Relaxed structures from a DFT study of interstitial H in amorphous InGaZnO4 of low density (5.24 g/cm³)

They can include metastable forms and reference structures, such as a clean host or a free molecule. Learned potentials proposed many of the starting structures, and made any amorphous part.

A periodic cell (Ga24HIn24O96Zn24, charge -1), relaxed in r2SCAN:
169
Lattice="13.1051 0 0 0 13.1051 0 0 0 13.1051" pbc="T T T"
Zn 10.706 4.561 0.12
O 5.732 12.622 0.085
Zn 5.012 1.643 0.187
Ga 9.746 7.69 0.179
O 0.357 10.434 0.227
O 5.176 4.07 0.294
O 1.326 5.416 0.284
O 11.531 8.094 0.297
O 9.358 5.925 0.507
In 2.563 7.077 0.597
O 5.747 9.481 0.638
Zn 7.655 10.128 0.602
Ga 4.719 11.041 0.613
O 3.176 1.284 0.798
Zn 12.349 11.967 0.8
O 2.909 11.266 0.871
O 10.776 0.255 0.998
O 6.67 6.683 1.117
H 11.124 10.807 1.205
O 8.899 8.85 1.3
O 8.171 11.92 1.294
O 6.343 1.939 1.595
O 10.199 3.291 1.616
Ga 0.501 4.327 1.583
O 12.04 5.426 1.748
In 1.483 0.77 1.864
Ga 8.131 5.955 1.882
Zn 5.529 8.006 1.896
Zn 11.576 1.884 2.031
O 0.313 2.526 1.994
Ga 5.615 3.654 1.995
O 1.358 8.203 2.034
Zn 1.434 10.318 1.996
In 12.557 7.453 2.077
Zn 10.433 9.737 2.181
O 3.827 6.954 2.26
Ga 9.583 12.715 2.33
In 6.531 12.963 2.259
In 8.421 2.638 2.493
O 7.271 4.378 2.474
O 5.083 11.45 2.508
O 0.3 12.131 2.539
O 8.274 0.727 3.159
O 1.323 4.996 3.18
In 10.782 4.714 3.33
O 4.447 3.755 3.378
Zn 3.261 5.326 3.44
O 9.167 6.191 3.369
O 11.383 8.534 3.353
O 10.136 11.321 3.495
O 10.959 0.848 3.567
O 2.528 10.218 3.625
O 2.487 0.612 3.662
In 3.234 8.311 3.836
O 5.509 8.547 3.833
In 3.639 12.046 3.953
O 5.395 0.557 4.114
Zn 5.854 10.381 4.085
O 7.305 11.576 4.218
In 12.138 12.342 4.189
O 9.212 3.466 4.278
O 12.054 3.394 4.378
O 8.617 8.854 4.527
Ga 0.506 4.289 4.705
Zn 8.146 5.001 4.733
Ga 8.846 10.67 4.65
O 11.727 6.039 4.79
In 10.277 7.585 4.901
In 4.674 2.342 4.953
O 3.319 6.589 4.96
Zn 6.974 7.922 4.997
Zn 10.552 2.087 5.067
Ga 1.76 1.3 5.211
O 1.952 3.133 5.207
In 7.175 0.306 5.346
O 6.676 6.025 5.422
O 4.474 10.896 5.492
O 0.256 0.421 5.603
O 9.087 0.849 6.027
O 6.641 2.328 6.032
Zn 4.777 5.92 5.986
O 11.617 11.66 6.032
O 3.327 1.009 6.177
O 9.361 5.945 6.165
O 4.296 3.962 6.342
O 8.863 11.018 6.445
O 0.47 4.73 6.549
In 11.272 4.942 6.551
O 10.49 3.065 6.836
Ga 2.423 3.997 6.875
O 10.493 8.629 6.91
Zn 10.027 12.497 6.886
O 7.36 8.338 7.025
O 6.255 12.566 7.081
Ga 4.812 11.414 7.182
Ga 12.86 12.591 7.201
In 8.568 2.522 7.282
In 7.716 6.226 7.423
Ga 8.846 9.429 7.364
Zn 5.698 3.336 7.526
O 2.648 5.564 7.818
O 5.427 6.507 7.852
In 12.208 9.302 7.91
O 0.31 10.921 7.87
Ga 2.838 0.884 7.965
O 7.397 4.191 8.1
Zn 0.624 5.942 8.14
O 11.302 0.045 8.23
O 0.558 7.859 8.233
Zn 5.668 8.365 8.23
O 1.117 0.263 8.349
O 2.349 2.714 8.288
O 3.783 12.432 8.393
O 11.547 5.684 8.502
O 5.192 10.16 8.479
Ga 6.228 0.389 8.639
O 7.904 1.102 8.73
O 5.038 1.826 8.669
Ga 4.008 5.902 8.967
O 8.46 10.112 9.027
O 12.415 2.844 9.13
O 8.677 6.624 9.297
Ga 11.314 1.415 9.396
Zn 1.203 11.684 9.409
Ga 1.058 3.146 9.536
Zn 11.038 4.144 9.646
O 9.805 2.601 9.654
O 4.904 4.485 9.771
O 3.542 7.515 9.752
O 11.188 9.054 9.813
Zn 6.694 10.421 9.803
O 1.039 4.951 9.931
Zn 7.027 4.629 9.983
In 10.791 7.001 9.972
In 1.536 8.058 10.071
Zn 4.216 11.813 10.208
O 6.145 12.418 10.19
Ga 5.087 2.734 10.315
O 6.336 8.437 10.28
Ga 8.325 1.793 10.399
O 0.864 10.04 10.51
Ga 7.731 7.331 10.715
In 9.534 10.139 10.737
O 6.905 2.861 10.834
O 2.395 12.303 10.88
O 1.211 2.273 11.143
O 12.926 7.364 11.102
O 11.496 0.992 11.196
O 10.996 5.294 11.26
In 4.548 8.443 11.448
O 4.357 1.61 11.474
O 7.006 5.829 11.469
O 9.238 8.086 11.521
O 4.322 10.506 11.65
O 8.506 0.465 11.663
In 0.045 5.35 11.7
O 7.698 10.71 11.723
O 10.951 11.097 11.803
In 12.345 9.387 11.867
Ga 7.06 12.436 11.909
In 2.463 0.894 12.019
O 2.41 8.461 12.124
Ga 12.777 1.886 12.153
In 2.123 10.596 12.171
Zn 10.307 12.921 12.238
O 4.379 6.75 12.574
O 12.423 3.583 12.792
Ga 5.806 5.686 12.878
O 0.463 0.46 13.091

A periodic cell (Ga24HIn24O96Zn24, charge -1), relaxed in HSE06:
169
Lattice="13.1051 0 0 0 13.1051 0 0 0 13.1051" pbc="T T T"
Zn 10.704 4.559 0.114
O 5.735 12.607 0.071
Zn 4.991 1.568 0.193
Ga 9.73 7.7 0.172
O 0.361 10.446 0.196
O 5.148 4.11 0.311
O 1.329 5.421 0.291
O 11.512 8.103 0.274
O 9.362 5.936 0.507
In 2.552 7.095 0.601
Zn 7.666 10.145 0.607
Ga 4.731 11.037 0.622
O 5.775 9.514 0.682
O 3.158 1.211 0.787
Zn 12.365 11.969 0.81
O 2.925 11.188 0.866
O 10.777 0.257 0.992
O 6.675 6.679 1.145
H 11.117 10.812 1.19
O 8.906 8.861 1.295
O 8.159 11.938 1.3
O 6.313 1.928 1.582
O 10.202 3.306 1.62
Ga 0.519 4.353 1.611
O 12.053 5.436 1.759
In 1.468 0.789 1.865
Ga 8.138 5.936 1.877
Zn 5.526 8.013 1.891
Zn 11.576 1.901 2.031
O 0.32 2.546 1.965
Ga 5.611 3.64 1.982
In 12.531 7.469 2.037
O 1.312 8.206 1.968
Zn 1.446 10.281 1.983
Zn 10.429 9.743 2.191
O 3.8 7.005 2.277
Ga 9.584 12.722 2.317
In 6.54 12.981 2.27
O 7.279 4.354 2.434
In 8.439 2.65 2.496
O 5.075 11.497 2.518
O 0.309 12.144 2.543
O 8.287 0.749 3.13
O 1.335 4.989 3.208
In 10.789 4.729 3.331
O 11.382 8.518 3.343
O 4.469 3.764 3.389
Zn 3.271 5.346 3.449
O 9.171 6.188 3.361
O 10.133 11.334 3.486
O 10.968 0.86 3.565
O 2.537 10.194 3.633
O 2.485 0.604 3.655
O 5.534 8.576 3.846
In 3.304 8.332 3.888
In 3.613 12.035 3.94
O 5.423 0.584 4.125
Zn 5.856 10.421 4.08
O 7.322 11.595 4.229
In 12.146 12.37 4.178
O 9.216 3.485 4.267
O 12.056 3.4 4.351
O 8.641 8.866 4.545
Ga 0.495 4.292 4.723
Zn 8.174 5.029 4.741
Ga 8.86 10.684 4.654
O 11.706 6.033 4.808
In 10.291 7.595 4.903
In 4.705 2.352 4.957
O 3.355 6.608 4.973
Zn 6.997 7.926 5
Zn 10.543 2.109 5.059
Ga 1.773 1.298 5.205
O 1.929 3.13 5.228
In 7.17 0.309 5.359
O 6.689 6.032 5.431
O 4.467 10.931 5.485
O 0.284 0.403 5.598
O 9.072 0.86 6.022
Zn 4.794 5.9 5.999
O 11.609 11.693 6
O 6.645 2.328 6.052
O 3.332 1.025 6.175
O 9.36 5.971 6.174
O 4.299 3.946 6.346
O 8.875 11.015 6.449
O 0.44 4.727 6.556
In 11.255 4.958 6.567
O 10.456 3.095 6.826
Ga 2.431 3.965 6.882
O 10.51 8.639 6.903
Zn 10.025 12.512 6.877
O 7.378 8.329 7.03
O 6.257 12.573 7.087
Ga 4.813 11.426 7.179
Ga 12.848 12.576 7.188
In 8.554 2.524 7.276
In 7.72 6.224 7.428
Ga 8.859 9.427 7.359
Zn 5.697 3.33 7.549
O 2.647 5.525 7.821
Ga 2.815 0.86 7.949
O 5.423 6.507 7.857
In 12.211 9.261 7.933
O 0.26 10.902 7.871
O 7.403 4.199 8.103
Zn 0.628 5.928 8.138
O 11.303 0.053 8.221
O 0.569 7.845 8.244
Zn 5.691 8.368 8.218
O 1.113 0.225 8.334
O 2.333 2.685 8.288
O 3.784 12.435 8.388
O 11.523 5.686 8.509
O 5.199 10.162 8.456
Ga 6.238 0.393 8.643
O 7.909 1.115 8.731
O 5.06 1.827 8.694
Ga 4.008 5.887 8.959
O 8.471 10.097 9.025
O 12.415 2.83 9.128
O 8.658 6.615 9.307
Ga 11.315 1.405 9.4
Zn 1.178 11.663 9.408
Ga 1.052 3.138 9.537
O 9.817 2.59 9.68
Zn 11.049 4.135 9.654
O 4.902 4.473 9.767
O 3.514 7.477 9.76
O 11.181 9.013 9.818
Zn 6.699 10.419 9.792
O 1.022 4.935 9.938
Zn 7.02 4.627 9.995
In 10.768 6.98 9.984
In 1.523 8.044 10.083
Zn 4.213 11.808 10.206
O 6.147 12.413 10.183
Ga 5.093 2.729 10.333
O 6.321 8.436 10.271
Ga 8.328 1.793 10.402
O 0.863 10.022 10.507
Ga 7.71 7.332 10.713
In 9.532 10.115 10.732
O 6.911 2.859 10.842
O 2.392 12.286 10.887
O 1.208 2.259 11.135
O 12.937 7.356 11.123
O 11.511 0.973 11.19
O 11.002 5.301 11.258
In 4.521 8.429 11.408
O 4.331 1.624 11.484
O 6.977 5.845 11.475
O 9.212 8.082 11.519
O 4.322 10.479 11.631
O 8.502 0.458 11.655
In 0.05 5.348 11.707
O 7.711 10.71 11.715
O 10.944 11.079 11.774
In 12.346 9.389 11.864
Ga 7.065 12.426 11.899
In 2.444 0.884 12.007
Ga 12.774 1.888 12.147
O 2.406 8.45 12.107
In 2.132 10.576 12.162
Zn 10.312 12.91 12.231
O 4.397 6.811 12.624
O 12.409 3.585 12.756
Ga 5.799 5.71 12.9
O 0.461 0.478 13.095

A periodic cell (Ga24HIn24O96Zn24, charge +1), relaxed in r2SCAN:
169
Lattice="13.1051 0 0 0 13.1051 0 0 0 13.1051" pbc="T T T"
O 5.689 12.651 0.005
Zn 4.982 1.925 0.142
Ga 9.703 7.62 0.124
Zn 10.702 4.52 0.232
O 0.265 10.468 0.23
O 5.186 4.04 0.321
O 1.27 5.412 0.344
O 11.428 8.152 0.366
O 9.327 5.865 0.505
O 5.602 9.42 0.531
Zn 7.503 10.04 0.467
Ga 4.653 11.073 0.515
In 2.518 7.089 0.587
Zn 12.413 12.085 0.643
O 3.203 1.339 0.793
O 2.844 11.335 0.835
O 10.776 0.093 1.02
O 6.625 6.593 1.132
O 8.02 11.823 1.146
O 8.717 8.736 1.215
O 6.347 1.989 1.615
Ga 0.489 4.372 1.703
In 1.49 0.826 1.828
O 10.175 3.266 1.813
O 11.986 5.406 1.822
O 0.272 2.547 1.921
Ga 8.126 5.927 1.887
Zn 5.487 7.961 1.85
Ga 5.647 3.699 2.045
O 1.296 8.236 1.987
Zn 1.396 10.323 1.961
In 12.519 7.449 2.06
Ga 9.422 12.521 2.112
In 6.422 13.017 2.107
Zn 11.556 1.88 2.207
O 3.776 6.988 2.258
O 5.045 11.456 2.427
O 0.232 12.132 2.47
O 7.296 4.373 2.584
Zn 9.887 9.231 2.595
In 8.415 2.595 2.714
O 8.272 0.602 3.027
O 1.311 5.133 3.228
O 10.1 11.204 3.303
O 4.418 3.803 3.366
Zn 3.261 5.384 3.448
O 9.194 6.187 3.376
In 10.746 4.665 3.461
O 11.383 8.449 3.455
O 2.497 10.244 3.588
O 2.325 0.599 3.69
O 10.964 0.913 3.792
In 3.228 8.353 3.835
O 5.527 8.55 3.776
In 3.581 12.076 3.891
O 5.257 0.565 4.011
Zn 5.797 10.395 3.983
In 12.059 12.261 4.064
O 7.294 11.528 4.183
O 12.23 3.425 4.287
O 8.734 8.875 4.406
O 9.063 3.458 4.558
Zn 8.046 5.081 4.674
Ga 8.855 10.715 4.658
Ga 0.498 4.546 4.797
H 9.497 0.769 4.906
In 4.585 2.377 4.911
O 11.796 5.933 4.911
O 3.299 6.645 4.974
Zn 7.005 8.013 4.958
In 10.363 7.527 5.072
Ga 1.679 1.435 5.201
O 1.959 3.263 5.212
In 6.934 0.191 5.277
Zn 11.562 1.982 5.379
O 6.652 6.128 5.394
O 4.473 10.956 5.432
O 0.064 0.737 5.649
O 9.009 0.655 5.759
O 6.599 2.239 5.894
Zn 4.755 5.968 5.991
O 11.613 11.733 5.951
O 3.252 1.062 6.134
O 9.397 5.937 6.205
O 4.337 3.985 6.329
O 8.9 11.003 6.443
In 8.59 2.635 6.743
O 0.436 4.72 6.668
In 11.266 4.889 6.713
O 10.645 2.904 6.842
Ga 2.477 4.004 6.91
Zn 10.011 12.466 6.944
O 7.398 8.381 6.968
O 10.523 8.629 6.988
O 6.244 12.501 7.066
Ga 4.749 11.404 7.16
Ga 12.825 12.637 7.173
In 7.678 6.254 7.378
Ga 8.868 9.434 7.408
Zn 5.743 3.33 7.48
O 2.678 5.581 7.825
O 5.442 6.543 7.836
Ga 2.813 0.891 7.931
O 7.472 4.168 7.916
O 0.238 10.966 7.861
In 12.245 9.286 8.029
O 11.269 0.105 8.171
Zn 0.663 5.956 8.211
Zn 5.624 8.382 8.237
O 1.078 0.295 8.285
O 2.391 2.724 8.322
O 0.593 7.865 8.307
O 3.675 12.392 8.334
O 8.042 1.184 8.449
Ga 6.369 0.431 8.547
O 5.183 10.173 8.453
O 5.085 1.783 8.567
O 11.527 5.687 8.598
Ga 4.04 5.923 8.98
O 8.495 10.159 9.04
O 12.451 2.886 9.167
O 8.59 6.578 9.286
Ga 11.344 1.449 9.38
Zn 1.209 11.716 9.366
Ga 1.098 3.189 9.566
O 4.983 4.461 9.633
O 9.912 2.617 9.804
Zn 11.085 4.158 9.827
O 3.583 7.521 9.794
Zn 6.685 10.444 9.755
Zn 7.113 4.598 9.873
O 11.166 9.045 9.896
O 1.063 4.99 9.981
In 10.671 7.007 9.973
In 1.587 8.068 10.142
O 6.167 12.479 10.097
Ga 8.369 1.771 10.207
Ga 5.116 2.711 10.196
Zn 4.219 11.88 10.158
O 6.307 8.46 10.274
O 0.835 10.065 10.497
O 6.942 2.815 10.669
Ga 7.645 7.303 10.7
In 9.495 10.139 10.805
O 2.378 12.359 10.837
O 11.61 0.857 11.137
O 1.243 2.322 11.173
O 13.021 7.403 11.232
O 10.976 5.419 11.329
O 4.369 1.688 11.432
O 6.961 5.774 11.423
O 8.519 0.425 11.501
O 9.16 8.062 11.501
In 4.571 8.497 11.53
O 4.294 10.585 11.614
In 0.02 5.364 11.741
O 7.609 10.706 11.659
Ga 7.032 12.468 11.844
In 12.324 9.35 11.887
In 2.508 0.928 12.005
O 10.855 11.026 12.025
Ga 12.783 1.893 12.111
In 2.068 10.663 12.137
O 2.451 8.544 12.168
Zn 10.293 12.944 12.158
O 4.344 6.726 12.569
O 12.28 3.557 12.686
Ga 5.772 5.657 12.834
O 0.497 0.492 13.068

A periodic cell (Ga24HIn24O96Zn24, charge +1), relaxed in HSE06:
169
Lattice="13.1051 0 0 0 13.1051 0 0 0 13.1051" pbc="T T T"
Zn 4.931 1.957 0.122
Ga 9.67 7.611 0.116
Zn 10.731 4.519 0.244
O 0.257 10.486 0.203
O 1.324 5.422 0.341
O 11.378 8.176 0.344
O 5.14 4.048 0.362
Zn 7.473 10.024 0.444
O 9.334 5.853 0.505
O 5.579 9.418 0.524
Ga 4.647 11.074 0.492
In 2.501 7.139 0.589
Zn 12.425 12.096 0.666
O 3.188 1.29 0.761
O 2.844 11.304 0.819
O 10.727 13.033 0.942
O 6.592 6.54 1.185
O 8.687 8.722 1.2
O 7.95 11.778 1.17
O 6.273 1.952 1.574
Ga 0.568 4.457 1.736
In 1.502 0.842 1.823
O 12.04 5.457 1.83
Zn 5.474 7.958 1.839
O 0.406 2.633 1.947
O 10.255 3.328 1.884
Ga 8.116 5.872 1.868
O 1.243 8.265 1.92
Zn 1.411 10.316 1.948
In 12.483 7.515 2.017
Ga 5.674 3.655 2.054
Ga 9.389 12.479 2.051
In 6.405 13.035 2.072
O 3.737 7.055 2.278
O 5.03 11.488 2.416
Zn 11.745 2.158 2.525
O 7.352 4.285 2.54
O 0.245 12.16 2.488
Zn 9.832 9.226 2.598
In 8.539 2.585 2.775
O 8.283 0.613 2.952
O 1.344 5.164 3.291
O 10.085 11.219 3.297
O 4.464 3.826 3.393
O 9.157 6.204 3.356
O 11.346 8.451 3.435
In 10.757 4.787 3.459
Zn 3.297 5.427 3.46
O 2.512 10.238 3.592
O 2.332 0.606 3.687
O 10.978 0.975 3.829
O 5.554 8.585 3.77
In 3.303 8.396 3.89
In 3.575 12.079 3.877
O 5.267 0.568 4.019
Zn 5.804 10.438 3.952
In 12.02 12.294 4.02
O 7.308 11.549 4.193
O 12.214 3.456 4.259
O 8.737 8.899 4.42
O 9.084 3.49 4.595
Zn 8.066 5.104 4.678
Ga 8.863 10.739 4.66
Ga 0.503 4.554 4.827
H 9.521 0.783 4.9
In 4.63 2.372 4.902
O 11.76 5.976 4.918
O 3.347 6.687 4.993
Zn 7.013 8.011 4.95
In 10.371 7.579 5.092
Ga 1.692 1.438 5.199
In 6.934 0.191 5.273
O 1.927 3.274 5.269
O 6.654 6.129 5.388
O 4.47 10.976 5.416
Zn 11.596 2.018 5.456
O 9.01 0.663 5.735
O 0.077 0.771 5.662
O 6.62 2.227 5.881
O 11.609 11.774 5.902
Zn 4.769 5.95 6
O 3.26 1.095 6.133
O 9.385 5.992 6.202
O 4.37 3.957 6.327
O 8.914 11.003 6.444
In 8.597 2.632 6.74
O 0.333 4.748 6.666
In 11.229 4.931 6.716
O 10.63 2.948 6.857
Ga 2.553 3.935 6.933
Zn 10.012 12.479 6.929
O 7.405 8.366 6.966
O 10.531 8.645 6.986
Ga 4.765 11.406 7.144
O 6.259 12.5 7.055
Ga 12.808 12.615 7.15
In 7.66 6.244 7.365
Ga 8.866 9.431 7.389
Zn 5.777 3.307 7.483
O 2.683 5.519 7.821
O 5.434 6.538 7.834
Ga 2.794 0.854 7.913
O 7.492 4.165 7.887
O 0.142 10.937 7.876
O 11.271 0.124 8.148
In 12.244 9.217 8.079
O 1.083 0.227 8.249
Zn 0.684 5.932 8.197
Zn 5.631 8.376 8.224
O 2.386 2.678 8.338
O 0.61 7.834 8.341
O 3.702 12.398 8.317
O 8.053 1.185 8.447
O 5.189 10.166 8.42
Ga 6.386 0.421 8.538
O 5.126 1.782 8.57
O 11.447 5.68 8.608
Ga 4.041 5.906 8.976
O 8.486 10.115 9.028
O 12.458 2.86 9.161
O 8.489 6.494 9.32
Ga 11.349 1.432 9.391
Zn 1.154 11.683 9.367
Ga 1.093 3.175 9.573
O 4.996 4.452 9.616
Zn 6.678 10.438 9.741
O 9.926 2.597 9.833
Zn 11.111 4.136 9.833
O 3.568 7.477 9.814
Zn 7.133 4.605 9.878
O 11.149 8.924 9.904
O 1.04 4.972 9.979
In 10.55 6.939 9.973
Zn 4.207 11.882 10.148
O 6.169 12.464 10.076
Ga 8.377 1.76 10.209
Ga 5.136 2.707 10.189
In 1.597 8.052 10.17
O 6.273 8.456 10.271
O 0.83 10.038 10.49
O 6.959 2.82 10.66
Ga 7.571 7.281 10.724
In 9.479 10.073 10.777
O 2.357 12.35 10.828
O 11.624 0.838 11.135
O 1.227 2.305 11.171
O 11.005 5.422 11.331
O 4.334 1.717 11.411
O 0.024 7.407 11.356
O 8.51 0.4 11.48
O 6.908 5.764 11.462
O 9.103 8.02 11.492
In 4.556 8.503 11.531
O 4.29 10.585 11.59
O 7.617 10.688 11.639
In 0.043 5.365 11.753
Ga 7.028 12.444 11.82
In 12.324 9.335 11.882
O 10.867 10.975 11.895
In 2.489 0.92 11.983
Ga 12.77 1.892 12.12
In 2.058 10.663 12.126
Zn 10.297 12.885 12.113
O 2.483 8.575 12.167
O 4.338 6.765 12.613
O 12.291 3.563 12.671
Ga 5.726 5.65 12.868
O 0.49 0.521 13.094
O 5.687 12.619 13.076

A periodic cell (Ga24HIn24O96Zn24, charge +1), relaxed in r2SCAN:
169
Lattice="13.1051 0 0 0 13.1051 0 0 0 13.1051" pbc="T T T"
Ga 9.693 7.593 0.035
Zn 5.046 1.735 0.126
Zn 10.69 4.519 0.067
O 5.758 12.619 0.081
O 5.155 3.962 0.241
O 0.268 10.494 0.243
O 1.303 5.436 0.274
O 11.398 8.152 0.303
O 9.289 5.825 0.368
Zn 7.572 10.111 0.542
In 2.466 7.139 0.615
O 5.651 9.429 0.56
Ga 4.687 11.053 0.562
Zn 12.482 12.13 0.667
O 3.22 1.349 0.773
O 2.88 11.306 0.867
O 10.844 0.103 0.973
O 6.49 6.512 1.101
O 8.561 8.562 1.12
O 8.196 11.803 1.331
O 6.38 1.937 1.576
O 10.209 3.266 1.596
Ga 0.484 4.41 1.601
O 12.006 5.507 1.749
Ga 8.031 5.824 1.707
Zn 5.487 7.961 1.842
In 1.538 0.888 1.854
Zn 11.585 1.896 2.022
O 0.294 2.596 2.01
Ga 5.6 3.636 1.972
O 1.213 8.282 1.985
Zn 1.432 10.346 1.994
In 12.415 7.586 2.076
In 6.544 12.966 2.192
O 3.74 7.055 2.272
Ga 9.603 12.65 2.263
In 8.434 2.611 2.483
O 7.256 4.327 2.495
O 5.115 11.434 2.466
O 0.328 12.197 2.484
Zn 9.31 8.28 2.783
O 8.327 0.675 3.085
O 1.331 5.041 3.181
O 9.094 6.276 3.172
H 10.7 10.314 3.18
O 4.435 3.782 3.349
In 10.776 4.778 3.311
Zn 3.271 5.386 3.434
O 11.144 8.598 3.393
O 10.256 11.175 3.439
O 10.953 0.824 3.529
O 2.536 10.246 3.618
O 2.498 0.626 3.66
O 5.588 8.557 3.791
In 3.315 8.386 3.91
In 3.67 12.062 3.91
Zn 5.896 10.406 4.035
O 5.425 0.557 4.065
O 9.229 3.539 4.236
O 7.389 11.557 4.211
In 12.311 12.491 4.191
O 12.031 3.472 4.428
O 8.675 8.824 4.553
Ga 0.54 4.308 4.693
Zn 8.14 5.074 4.653
Ga 8.892 10.667 4.693
O 11.748 6.09 4.782
In 4.712 2.369 4.914
Zn 10.532 2.094 5.027
O 3.371 6.634 4.967
Zn 6.923 7.958 5.077
Ga 1.836 1.355 5.218
O 1.995 3.185 5.19
In 7.163 0.297 5.323
In 10.476 7.643 5.27
O 6.692 6.044 5.429
O 4.515 10.896 5.442
O 0.294 0.556 5.624
O 9.082 0.845 5.966
O 6.653 2.325 5.998
Zn 4.783 5.93 6.02
O 11.673 11.76 5.966
O 9.396 5.964 6.131
O 3.398 1.049 6.163
O 4.326 3.983 6.319
O 0.484 4.758 6.537
In 11.329 4.849 6.512
O 8.967 11.008 6.458
O 10.484 3.016 6.817
Ga 2.463 4.038 6.864
Zn 10.079 12.555 6.853
O 7.394 8.364 7.026
O 10.535 8.693 7.097
O 6.272 12.545 7.052
In 8.553 2.515 7.246
Ga 4.81 11.408 7.151
Ga 12.898 12.675 7.2
In 7.721 6.216 7.398
Zn 5.702 3.335 7.502
Ga 8.834 9.472 7.456
O 2.675 5.614 7.79
O 5.452 6.507 7.873
O 0.348 11 7.851
Ga 2.908 0.933 7.958
O 7.402 4.184 8.07
Zn 0.642 5.981 8.122
In 12.292 9.384 8.083
O 11.328 0.068 8.221
O 1.166 0.334 8.33
O 2.381 2.762 8.268
O 0.582 7.891 8.285
Zn 5.606 8.354 8.266
O 11.526 5.703 8.439
O 5.198 10.158 8.439
O 3.784 12.427 8.366
Ga 6.239 0.383 8.6
O 5.022 1.808 8.618
O 7.912 1.104 8.701
Ga 4.004 5.919 8.99
O 12.418 2.874 9.122
O 8.455 10.195 9.073
O 8.641 6.63 9.263
Ga 11.316 1.443 9.381
Zn 1.244 11.75 9.391
Ga 1.07 3.187 9.494
Zn 11.039 4.176 9.625
O 9.815 2.616 9.662
O 4.884 4.473 9.757
O 3.575 7.542 9.78
Zn 6.654 10.431 9.795
Zn 7.012 4.617 9.949
O 1.035 4.994 9.896
In 10.741 7.018 9.891
O 11.178 9.08 9.887
In 1.578 8.084 10.12
Zn 4.196 11.861 10.201
O 6.139 12.429 10.156
Ga 5.078 2.719 10.267
O 6.3 8.469 10.293
Ga 8.326 1.802 10.373
O 0.831 10.078 10.499
Ga 7.663 7.319 10.671
O 6.893 2.852 10.797
In 9.503 10.155 10.799
O 2.374 12.351 10.883
O 1.234 2.337 11.113
O 11.525 0.975 11.175
O 11.002 5.356 11.209
O 12.976 7.409 11.164
O 4.396 1.552 11.415
O 6.92 5.828 11.424
O 9.187 8.075 11.435
In 4.557 8.481 11.54
O 8.501 0.473 11.648
O 4.3 10.565 11.645
In 0.045 5.378 11.673
O 7.655 10.723 11.726
In 12.326 9.379 11.878
Ga 7.033 12.461 11.856
In 2.484 0.961 11.997
O 10.883 11.055 11.973
Ga 12.79 1.943 12.087
O 2.413 8.549 12.16
In 2.077 10.657 12.166
Zn 10.294 12.928 12.184
O 4.253 6.711 12.548
O 12.389 3.612 12.747
Ga 5.661 5.615 12.78
O 0.51 0.572 13.076
